Relaxed structures: amorphous Al0.9Zn0.1O1.45 on GaN

The learned potential PET-MAD made the insulator by melting and quenching. DFT then relaxed each cell, the stacks only partly.

A periodic stack with two interfaces, and hydrogen caps where the channel is cut (Al48Ga120H18N120O86Zn5), relaxed in r2SCAN:
397
Lattice="9.5674 5.5237 0 -9.5674 5.5237 0 0 0 45.4571" pbc="T T T"
Ga 6.39 5.55 0.04
Ga -1.539 2.779 0.076
Ga -3.205 5.464 0.067
Ga -0.015 5.524 0.082
Ga -1.567 8.304 0.073
Ga 1.612 8.291 0.053
Ga 4.776 8.252 0.061
N -7.984 4.614 0.619
N 1.601 4.577 0.577
N 4.805 4.58 0.603
N -6.357 7.295 0.616
N -3.154 7.331 0.606
N 3.186 7.326 0.638
N 0.026 1.82 0.671
N -3.157 1.863 0.658
N -4.792 4.568 0.681
N -1.591 4.605 0.71
N 7.967 4.614 0.671
N 0.017 7.367 0.688
Ga -3.184 1.847 2.606
Ga 0.008 1.837 2.601
Ga -7.972 4.614 2.574
Ga -4.792 4.602 2.606
Ga -1.596 4.604 2.63
Ga 1.601 4.598 2.561
Ga 4.783 4.599 2.564
Ga 7.974 4.611 2.608
Ga -6.376 7.348 2.563
Ga -3.188 7.362 2.582
Ga 0.004 7.368 2.619
Ga 3.187 7.354 2.587
N 0 0 3.237
N -4.784 2.762 3.237
N -1.595 2.762 3.237
N 1.595 2.762 3.237
N 4.784 2.762 3.237
N -6.378 5.524 3.237
N -3.189 5.524 3.237
N 0 5.524 3.237
N 3.189 5.524 3.237
N 6.378 5.524 3.237
N -1.595 8.286 3.237
N 1.595 8.286 3.237
Ga 0 0 5.194
Ga -4.784 2.762 5.194
Ga -1.595 2.762 5.194
Ga 1.595 2.762 5.194
Ga 4.784 2.762 5.194
Ga -6.378 5.524 5.194
Ga -3.189 5.524 5.194
Ga 0 5.524 5.194
Ga 3.189 5.524 5.194
Ga 6.378 5.524 5.194
Ga -1.595 8.286 5.194
Ga 1.595 8.286 5.194
N -3.189 1.841 5.835
N 0 1.841 5.835
N 3.189 1.841 5.835
N -7.973 4.603 5.835
N -4.784 4.603 5.835
N -1.595 4.603 5.835
N 1.595 4.603 5.835
N 4.784 4.603 5.835
N 7.973 4.603 5.835
N -3.189 7.365 5.835
N 0 7.365 5.835
N 3.189 7.365 5.835
Ga -3.189 1.841 7.792
Ga 0 1.841 7.792
Ga 3.189 1.841 7.792
Ga -7.973 4.603 7.792
Ga -4.784 4.603 7.792
Ga -1.595 4.603 7.792
Ga 1.595 4.603 7.792
Ga 4.784 4.603 7.792
Ga 7.973 4.603 7.792
Ga -3.189 7.365 7.792
Ga 0 7.365 7.792
Ga 3.189 7.365 7.792
N 0 0 8.432
N -4.784 2.762 8.432
N -1.595 2.762 8.432
N 1.595 2.762 8.432
N 4.784 2.762 8.432
N -6.378 5.524 8.432
N -3.189 5.524 8.432
N 0 5.524 8.432
N 3.189 5.524 8.432
N 6.378 5.524 8.432
N -1.595 8.286 8.432
N 1.595 8.286 8.432
Ga 0 0 10.389
Ga -4.784 2.762 10.389
Ga -1.595 2.762 10.389
Ga 1.595 2.762 10.389
Ga 4.784 2.762 10.389
Ga -6.378 5.524 10.389
Ga -3.189 5.524 10.389
Ga 0 5.524 10.389
Ga 3.189 5.524 10.389
Ga 6.378 5.524 10.389
Ga -1.595 8.286 10.389
Ga 1.595 8.286 10.389
N -3.189 1.841 11.029
N 0 1.841 11.029
N 3.189 1.841 11.029
N -7.973 4.603 11.029
N -4.784 4.603 11.029
N -1.595 4.603 11.029
N 1.595 4.603 11.029
N 4.784 4.603 11.029
N 7.973 4.603 11.029
N -3.189 7.365 11.029
N 0 7.365 11.029
N 3.189 7.365 11.029
H -3.189 1.841 12.049
H 0 1.841 12.049
H 3.189 1.841 12.049
H -7.973 4.603 12.049
H -1.595 4.603 12.049
H 4.784 4.603 12.049
H -3.189 7.365 12.049
H 0 7.365 12.049
H 3.189 7.365 12.049
H -3.189 1.841 16.009
H 0 1.841 16.009
H 3.189 1.841 16.009
H -7.973 4.603 16.009
H -1.595 4.603 16.009
H 4.784 4.603 16.009
H -3.189 7.365 16.009
H 0 7.365 16.009
H 3.189 7.365 16.009
N -3.189 1.841 17.029
N 0 1.841 17.029
N 3.189 1.841 17.029
N -7.973 4.603 17.029
N -4.784 4.603 17.029
N -1.595 4.603 17.029
N 1.595 4.603 17.029
N 4.784 4.603 17.029
N 7.973 4.603 17.029
N -3.189 7.365 17.029
N 0 7.365 17.029
N 3.189 7.365 17.029
Ga 0 0 17.669
Ga -4.784 2.762 17.669
Ga -1.595 2.762 17.669
Ga 1.595 2.762 17.669
Ga 4.784 2.762 17.669
Ga -6.378 5.524 17.669
Ga -3.189 5.524 17.669
Ga 0 5.524 17.669
Ga 3.189 5.524 17.669
Ga 6.378 5.524 17.669
Ga -1.595 8.286 17.669
Ga 1.595 8.286 17.669
N 0 0 19.626
N -4.784 2.762 19.626
N -1.595 2.762 19.626
N 1.595 2.762 19.626
N 4.784 2.762 19.626
N -6.378 5.524 19.626
N -3.189 5.524 19.626
N 0 5.524 19.626
N 3.189 5.524 19.626
N 6.378 5.524 19.626
N -1.595 8.286 19.626
N 1.595 8.286 19.626
Ga -3.189 1.841 20.266
Ga 0 1.841 20.266
Ga 3.189 1.841 20.266
Ga -7.973 4.603 20.266
Ga -4.784 4.603 20.266
Ga -1.595 4.603 20.266
Ga 1.595 4.603 20.266
Ga 4.784 4.603 20.266
Ga 7.973 4.603 20.266
Ga -3.189 7.365 20.266
Ga 0 7.365 20.266
Ga 3.189 7.365 20.266
N -3.189 1.841 22.223
N 0 1.841 22.223
N 3.189 1.841 22.223
N -7.973 4.603 22.223
N -4.784 4.603 22.223
N -1.595 4.603 22.223
N 1.595 4.603 22.223
N 4.784 4.603 22.223
N 7.973 4.603 22.223
N -3.189 7.365 22.223
N 0 7.365 22.223
N 3.189 7.365 22.223
Ga 0 0 22.863
Ga -4.784 2.762 22.863
Ga -1.595 2.762 22.863
Ga 1.595 2.762 22.863
Ga 4.784 2.762 22.863
Ga -6.378 5.524 22.863
Ga -3.189 5.524 22.863
Ga 0 5.524 22.863
Ga 3.189 5.524 22.863
Ga 6.378 5.524 22.863
Ga -1.595 8.286 22.863
Ga 1.595 8.286 22.863
N 0 0 24.82
N -4.784 2.762 24.82
N -1.595 2.762 24.82
N 1.595 2.762 24.82
N 4.784 2.762 24.82
N -6.378 5.524 24.82
N -3.189 5.524 24.82
N 0 5.524 24.82
N 3.189 5.524 24.82
N 6.378 5.524 24.82
N -1.595 8.286 24.82
N 1.595 8.286 24.82
Ga -0.01 1.841 25.446
Ga 7.969 4.602 25.437
Ga -3.187 7.365 25.439
Ga -3.196 1.846 25.478
Ga 3.191 1.844 25.458
Ga -7.971 4.61 25.467
Ga -4.786 4.603 25.461
Ga -1.594 4.61 25.479
Ga 1.595 4.618 25.485
Ga 4.787 4.613 25.458
Ga 0 7.354 25.48
Ga 3.183 7.368 25.477
N -3.228 1.866 27.449
N -0.043 1.857 27.379
N 3.197 1.878 27.418
N -7.971 4.649 27.422
N -4.806 4.608 27.398
N -1.614 4.628 27.432
N 1.601 4.644 27.444
N 4.805 4.647 27.394
N -0.011 7.339 27.446
N -3.19 7.375 27.37
N 3.146 7.392 27.434
N -1.595 10.118 27.356
Ga -0.024 0.027 28.01
Ga -1.628 2.789 28.044
Ga 1.567 2.781 27.976
Ga 4.808 2.804 27.972
Ga -3.225 5.536 28.041
Ga -1.609 8.288 27.988
Ga 1.556 8.326 28.043
Ga 6.431 5.539 28.05
Ga -6.369 5.561 28.059
Ga 3.212 5.552 28.093
Ga 4.73 8.306 28.067
Ga -0.018 5.498 28.165
O 1.396 2.645 29.778
O 5.143 3.021 29.818
O -3.504 5.778 29.837
O -0.298 10.793 29.804
O -1.58 2.749 29.899
O -5.088 2.999 29.93
O 6.545 5.481 29.913
O -6.208 5.706 29.909
O 3.631 5.696 29.886
O -1.597 8.17 29.894
O 1.386 8.425 29.901
O -0.059 5.087 29.984
Al 5.003 4.72 30.477
Al -3.154 7.372 30.509
Al -0.173 9.149 30.559
Al 0.032 3.246 30.718
Zn 2.776 1.742 30.765
Al -5.157 4.618 30.863
Al 2.95 7.761 30.962
Zn -3.116 2.829 31.126
Al 8.106 6.006 31.098
Al 0.191 5.813 31.606
O -0.297 1.785 31.801
O 1.579 6.846 31.832
O -6.494 3.844 31.864
O -3.838 4.323 32.04
O -0.77 9.979 32.034
O 3.199 2.86 32.134
O 6.779 6.758 32.145
O 0.596 4.166 32.229
O 5.232 4.535 32.214
O -3.731 7.312 32.16
O -1.107 6.712 32.283
O 3.959 7.002 32.33
Al 5.35 6.138 32.942
Al 4.862 3.003 33.114
Al 2.153 3.696 33.311
Al 2.491 6.788 33.341
Al -2.406 7.028 33.351
Al -0.504 2.238 33.496
Al -6.617 4.165 33.626
Al -0.122 10.342 33.657
Al -4.097 4.665 33.757
O -8.027 5.218 33.811
O -5.541 5.654 33.782
O 2.366 5.276 34.115
O -0.946 0.706 34.23
O -3.029 8.455 34.22
O 1.066 2.65 34.322
O 2.117 8.183 34.317
O 3.702 3.248 34.435
O -2.705 5.58 34.365
O -1.752 3.015 34.488
O -4.926 3.335 34.568
O 4.92 6.003 34.63
Zn -6.905 6.66 34.776
O -0.435 9.023 34.816
Al -1.779 4.506 35.441
Al 3.63 4.852 35.523
Al -2.08 9.216 35.519
Al 4.771 7.456 35.666
Al 1.077 8.661 35.695
Al -1.769 1.304 35.764
O -0.129 4.827 35.87
Al 0.81 3.344 35.983
O 7.389 5.22 36.237
O -3.283 2.044 36.538
O 2.296 4.054 36.551
O 3.422 6.731 36.566
O 1.843 9.889 36.597
O 2.49 1.46 36.694
O -0.362 2.111 36.707
O 4.742 4.017 36.699
O 0.678 7.493 36.989
O -2.121 8.258 37.02
O -2.374 4.461 37.074
Al 3.45 2.871 37.297
Al -7.581 5.62 37.742
Zn -0.608 5.02 37.828
Al 2.265 7.093 37.841
Al -3.609 8.919 37.796
Al -3.069 3.116 37.928
Al -0.753 7.851 38.037
O -4.638 7.518 38.163
Al -0.255 2.045 38.49
O 0.514 0.487 38.832
O -4.375 3.535 38.855
O 0.336 3.659 38.872
O -1.265 6.436 38.942
O 2.817 2.97 38.992
O 2.523 8.396 39.043
O -1.903 2.353 39.101
O 6.241 4.354 39.143
O -6.39 5.596 39.098
O 1.7 6.008 39.099
O -0.105 8.848 39.291
Al -5.672 7.182 39.538
Al -5.786 3.982 39.621
Al 1.831 4.305 39.585
Al -0.001 10.393 40.164
Al 1.286 7.91 40.313
Al 6.306 4.855 40.712
Al -1.404 6.241 40.658
Al -1.613 2.906 40.773
O 8.078 5.227 41.112
O 2.468 4.462 41.222
O -1.165 4.57 41.232
O -5.322 7.513 41.181
O 1.219 9.651 41.245
O -0.199 2.016 41.272
O -0.056 7.17 41.333
O -5.577 4.073 41.381
O 5.058 6.006 41.401
O 2.546 7.428 41.576
O -2.725 6.518 41.724
O -3.018 2.868 41.868
Al 3.27 5.87 41.9
O 6.419 3.737 42.048
Al -3.893 7.696 42.185
Al 2.475 9.128 42.413
Zn 3.084 3.057 42.504
Al 5.829 6.992 42.654
Al -4.538 4.102 42.792
Al 7.87 4.648 42.845
Al 0.07 1.853 42.954
Al -1.605 4.641 42.966
Al -0.049 7.455 43.047
O -0.276 0.193 43.59
O 1.625 2.362 43.611
O -6.167 4.693 43.645
O 3.338 5.31 43.56
O -1.046 3.082 43.74
O -3.217 4.882 43.723
O 6.696 5.82 43.661
O -0.48 5.851 43.732
O -4.861 7.872 43.656
O 4.815 8.022 43.663
O 1.411 8.247 43.678
O -1.253 8.614 43.691
Ga -6.361 5.443 45.347
Ga 3.209 5.498 45.341
Ga 1.63 2.706 45.437
Ga 9.554 5.519 45.443
Ga -4.772 8.24 45.417

A periodic stack with two interfaces, and hydrogen caps where the channel is cut (Al48Ga120H18N120O86Zn5), relaxed in r2SCAN:
397
Lattice="9.5674 5.5237 0 -9.5674 5.5237 0 0 0 46.0621" pbc="T T T"
Ga -3.168 5.515 0.013
Ga -1.668 8.276 0.032
Ga 1.611 2.75 0.069
Ga -6.417 5.529 0.076
Ga 3.159 5.535 0.16
N -0.011 1.807 0.566
N -4.797 4.622 0.628
N -1.592 4.56 0.642
N 4.781 4.575 0.606
N 7.893 4.628 0.592
N -0.038 7.344 0.583
N 6.309 7.394 0.605
N 1.518 10.157 0.631
N 1.581 4.585 0.709
N -6.373 7.352 0.692
N -3.215 7.35 0.685
N 3.121 7.402 0.677
Ga -3.198 1.846 2.57
Ga -0.004 1.83 2.561
Ga -4.78 4.605 2.593
Ga -1.591 4.594 2.585
Ga 1.587 4.601 2.63
Ga 4.797 4.594 2.586
Ga 7.962 4.613 2.565
Ga -6.373 7.366 2.621
Ga -3.193 7.363 2.611
Ga -0.002 7.359 2.57
Ga 3.179 7.379 2.615
Ga 1.576 10.134 2.586
N 0 0 3.237
N -4.784 2.762 3.237
N -1.595 2.762 3.237
N 1.595 2.762 3.237
N 4.784 2.762 3.237
N -6.378 5.524 3.237
N -3.189 5.524 3.237
N 0 5.524 3.237
N 3.189 5.524 3.237
N 6.378 5.524 3.237
N -1.595 8.286 3.237
N 1.595 8.286 3.237
Ga 0 0 5.194
Ga -4.784 2.762 5.194
Ga -1.595 2.762 5.194
Ga 1.595 2.762 5.194
Ga 4.784 2.762 5.194
Ga -6.378 5.524 5.194
Ga -3.189 5.524 5.194
Ga 0 5.524 5.194
Ga 3.189 5.524 5.194
Ga 6.378 5.524 5.194
Ga -1.595 8.286 5.194
Ga 1.595 8.286 5.194
N -3.189 1.841 5.834
N 0 1.841 5.834
N 3.189 1.841 5.834
N -7.973 4.603 5.834
N -4.784 4.603 5.834
N -1.595 4.603 5.834
N 1.595 4.603 5.834
N 4.784 4.603 5.834
N 7.973 4.603 5.834
N -3.189 7.365 5.834
N 0 7.365 5.834
N 3.189 7.365 5.834
Ga -3.189 1.841 7.792
Ga 0 1.841 7.792
Ga 3.189 1.841 7.792
Ga -7.973 4.603 7.792
Ga -4.784 4.603 7.792
Ga -1.595 4.603 7.792
Ga 1.595 4.603 7.792
Ga 4.784 4.603 7.792
Ga 7.973 4.603 7.792
Ga -3.189 7.365 7.792
Ga 0 7.365 7.792
Ga 3.189 7.365 7.792
N 0 0 8.432
N -4.784 2.762 8.432
N -1.595 2.762 8.432
N 1.595 2.762 8.432
N 4.784 2.762 8.432
N -6.378 5.524 8.432
N -3.189 5.524 8.432
N 0 5.524 8.432
N 3.189 5.524 8.432
N 6.378 5.524 8.432
N -1.595 8.286 8.432
N 1.595 8.286 8.432
Ga 0 0 10.389
Ga -4.784 2.762 10.389
Ga -1.595 2.762 10.389
Ga 1.595 2.762 10.389
Ga 4.784 2.762 10.389
Ga -6.378 5.524 10.389
Ga -3.189 5.524 10.389
Ga 0 5.524 10.389
Ga 3.189 5.524 10.389
Ga 6.378 5.524 10.389
Ga -1.595 8.286 10.389
Ga 1.595 8.286 10.389
N -3.189 1.841 11.029
N 0 1.841 11.029
N 3.189 1.841 11.029
N -7.973 4.603 11.029
N -4.784 4.603 11.029
N -1.595 4.603 11.029
N 1.595 4.603 11.029
N 4.784 4.603 11.029
N 7.973 4.603 11.029
N -3.189 7.365 11.029
N 0 7.365 11.029
N 3.189 7.365 11.029
H -3.189 1.841 12.049
H 0 1.841 12.049
H 3.189 1.841 12.049
H -7.973 4.603 12.049
H -1.595 4.603 12.049
H 4.784 4.603 12.049
H -3.189 7.365 12.049
H 0 7.365 12.049
H 3.189 7.365 12.049
H -3.189 1.841 16.009
H 0 1.841 16.009
H 3.189 1.841 16.009
H -7.973 4.603 16.009
H -1.595 4.603 16.009
H 4.784 4.603 16.009
H -3.189 7.365 16.009
H 0 7.365 16.009
H 3.189 7.365 16.009
N -3.189 1.841 17.029
N 0 1.841 17.029
N 3.189 1.841 17.029
N -7.973 4.603 17.029
N -4.784 4.603 17.029
N -1.595 4.603 17.029
N 1.595 4.603 17.029
N 4.784 4.603 17.029
N 7.973 4.603 17.029
N -3.189 7.365 17.029
N 0 7.365 17.029
N 3.189 7.365 17.029
Ga 0 0 17.669
Ga -4.784 2.762 17.669
Ga -1.595 2.762 17.669
Ga 1.595 2.762 17.669
Ga 4.784 2.762 17.669
Ga -6.378 5.524 17.669
Ga -3.189 5.524 17.669
Ga 0 5.524 17.669
Ga 3.189 5.524 17.669
Ga 6.378 5.524 17.669
Ga -1.595 8.286 17.669
Ga 1.595 8.286 17.669
N 0 0 19.626
N -4.784 2.762 19.626
N -1.595 2.762 19.626
N 1.595 2.762 19.626
N 4.784 2.762 19.626
N -6.378 5.524 19.626
N -3.189 5.524 19.626
N 0 5.524 19.626
N 3.189 5.524 19.626
N 6.378 5.524 19.626
N -1.595 8.286 19.626
N 1.595 8.286 19.626
Ga -3.189 1.841 20.266
Ga 0 1.841 20.266
Ga 3.189 1.841 20.266
Ga -7.973 4.603 20.266
Ga -4.784 4.603 20.266
Ga -1.595 4.603 20.266
Ga 1.595 4.603 20.266
Ga 4.784 4.603 20.266
Ga 7.973 4.603 20.266
Ga -3.189 7.365 20.266
Ga 0 7.365 20.266
Ga 3.189 7.365 20.266
N -3.189 1.841 22.223
N 0 1.841 22.223
N 3.189 1.841 22.223
N -7.973 4.603 22.223
N -4.784 4.603 22.223
N -1.595 4.603 22.223
N 1.595 4.603 22.223
N 4.784 4.603 22.223
N 7.973 4.603 22.223
N -3.189 7.365 22.223
N 0 7.365 22.223
N 3.189 7.365 22.223
Ga 0 0 22.863
Ga -4.784 2.762 22.863
Ga -1.595 2.762 22.863
Ga 1.595 2.762 22.863
Ga 4.784 2.762 22.863
Ga -6.378 5.524 22.863
Ga -3.189 5.524 22.863
Ga 0 5.524 22.863
Ga 3.189 5.524 22.863
Ga 6.378 5.524 22.863
Ga -1.595 8.286 22.863
Ga 1.595 8.286 22.863
N 0 0 24.82
N -4.784 2.762 24.82
N -1.595 2.762 24.82
N 1.595 2.762 24.82
N 4.784 2.762 24.82
N -6.378 5.524 24.82
N -3.189 5.524 24.82
N 0 5.524 24.82
N 3.189 5.524 24.82
N 6.378 5.524 24.82
N -1.595 8.286 24.82
N 1.595 8.286 24.82
Ga -1.584 4.615 25.438
Ga -6.369 7.368 25.448
Ga -3.182 7.362 25.434
Ga -0.001 1.834 25.467
Ga -7.973 4.607 25.463
Ga -4.784 4.59 25.477
Ga 1.604 4.605 25.489
Ga 4.781 4.605 25.489
Ga 7.975 4.617 25.483
Ga -0.002 7.363 25.455
Ga 3.205 7.368 25.528
Ga 6.371 7.366 25.514
N 0.018 1.819 27.417
N -7.946 4.624 27.419
N -4.768 4.58 27.42
N -1.535 4.648 27.353
N 1.64 4.592 27.45
N 4.79 4.597 27.447
N 7.999 4.641 27.435
N -3.14 7.35 27.353
N -6.322 7.369 27.38
N 0.016 7.378 27.387
N -3.18 1.853 27.485
N 3.232 7.377 27.537
Ga 1.643 2.726 28.018
Ga -1.556 2.8 28.003
Ga -6.341 5.53 28.006
Ga -3.136 5.509 27.979
Ga -4.718 8.267 28.016
Ga -1.585 8.29 27.993
Ga 1.594 8.314 28.035
Ga -9.536 5.524 28.103
Ga 6.381 5.533 28.146
Ga 0.038 5.55 28.064
Ga 3.228 5.508 28.165
Ga -4.731 2.792 28.277
O -1.466 3.262 29.747
O 1.56 2.433 29.833
O -3.341 5.37 29.811
O -4.345 7.974 29.822
O -1.639 8.557 29.823
O 6.151 5.274 29.933
O 0.367 5.608 29.901
O -6.306 5.814 29.878
O 1.273 8.264 29.863
O 0.357 10.838 30.026
O -4.434 2.968 30.125
O 3.1 5.659 30.065
Zn 0.277 3.762 30.538
Al -4.682 6.337 30.454
Al 1.589 6.669 30.608
Al -2.859 3.796 30.72
Al -7.859 6.386 30.655
Al -3.122 9.226 30.704
Al -0.233 9.212 30.707
Al 3.943 5.054 31.585
O 5.128 3.759 31.941
Zn 4.231 8.085 31.882
O -1.84 9.943 31.948
O -2.501 2.545 32.007
O -4.568 5.998 32.13
Zn 6.889 6.202 32.071
O 0.043 8.177 32.113
O -2.072 4.922 32.206
O 2.305 7.041 32.163
O 0.363 3.255 32.34
O -7.605 6.623 32.373
O 4.87 6.267 32.484
O -6.333 4.007 32.714
O 2.681 4.517 32.719
Al -1.277 3.484 32.881
Al 1.62 8.787 33.004
Al 2.13 2.827 33.1
Al -3.087 5.989 33.131
O -2.628 7.713 33.321
Al -1.061 8.978 33.346
O 0.443 10.179 33.338
Al -5.844 5.712 33.508
Al -4.279 8.495 33.548
Al 2.041 6.036 33.73
O -5.765 7.611 33.692
Al 1.002 0.619 34.211
Al 5.125 5.783 34.328
O 6.584 6.641 34.32
O 1.424 7.692 34.358
O -4.09 5.423 34.525
O 1.306 2.403 34.599
O -1.278 3.333 34.612
O 0.825 5.252 34.675
O -7.062 5.42 34.837
O 3.5 6.253 34.785
O 5.474 4.116 34.859
O -0.477 0.696 35.291
Al -1.845 1.835 35.345
Al 0.381 3.736 35.341
O -0.75 8.869 35.251
Al 0.563 7.756 35.848
Al -3.837 5.82 36.241
O -2.997 7.358 36.283
Al -0.761 10.334 36.28
Al 3.3 6.692 36.461
Zn -6.997 4.92 36.69
O 7.153 4.975 36.807
O 2.19 8.085 36.841
Al -3.447 9.006 36.78
O -2.451 2.253 36.966
O 0.005 3.613 36.987
O 4.867 6.222 37.028
O -5.38 5.978 37.121
O -2.504 5.171 37.343
O -0.095 6.945 37.277
O 0.64 10.326 37.35
Al -1.563 3.657 37.644
O 4.525 3.383 37.673
O 2.486 5.727 37.701
Al 6.506 6.317 37.843
Al -1.838 6.9 37.767
Al 4.044 5.003 38.39
Al 1.538 7.141 38.381
Al -5.428 7.249 38.386
O -2.494 8.48 38.377
O 7.915 6.205 39.093
Al 0.86 10.054 39.065
O -6.91 4.613 39.313
O 5.509 5.701 39.281
O 0.499 8.372 39.341
O -1.301 3.35 39.354
O 2.739 1.822 39.457
O -4.181 6.749 39.535
O 2.868 7.392 39.72
O -1.668 6.606 39.753
O 3.235 4.462 39.888
Al -2.98 7.982 40.063
Al -0.618 1.696 40.156
O -8.943 5.821 40.287
O 0.788 5.839 40.324
Al 3.596 8.945 40.346
Al -0.385 4.407 40.449
Al 6.879 5.462 40.362
O -4.37 4.091 40.537
Al -0.211 7.319 40.541
Al -7.14 5.922 40.605
Al 2.379 3.115 40.734
Al -3.289 5.453 40.696
O 0.566 2.943 40.848
Al 2.72 5.896 40.844
O -2.727 9.411 41.026
O -1.715 4.752 41.555
O 7.708 6.596 41.594
O -6.787 4.319 41.782
O -3.319 6.894 41.815
O 2.849 1.667 41.885
O 2.278 4.487 42.044
O 3.799 6.794 41.951
O -0.205 8.121 42.032
Al 7.694 6.523 43.331
Zn -1.515 4.422 43.369
Al -0.347 9.048 43.417
Al -6.69 3.929 43.454
Al 4.361 6.632 43.521
Al -6.302 7.221 43.544
Al -3.09 7.217 43.464
Al 1.859 4.537 43.671
O 8.925 5.297 44.034
O 6.041 6.05 44.09
O -1.602 2.563 44.164
O -4.7 7.781 44.204
O -1.797 8.285 44.231
O 4.143 8.329 44.227
O 1.327 8.81 44.219
O 2.133 2.871 44.339
O 0.255 5.027 44.255
O -6.487 5.564 44.264
O -2.812 5.654 44.294
O 3.15 5.593 44.384
Ga 9.48 5.501 45.922
Ga -1.621 2.741 46.008
Ga -0.005 5.47 46.031
Ga 6.295 5.57 45.964
Ga 1.532 8.315 46.04
Ga -4.791 8.238 46.051
Ga 4.697 8.33 46.051
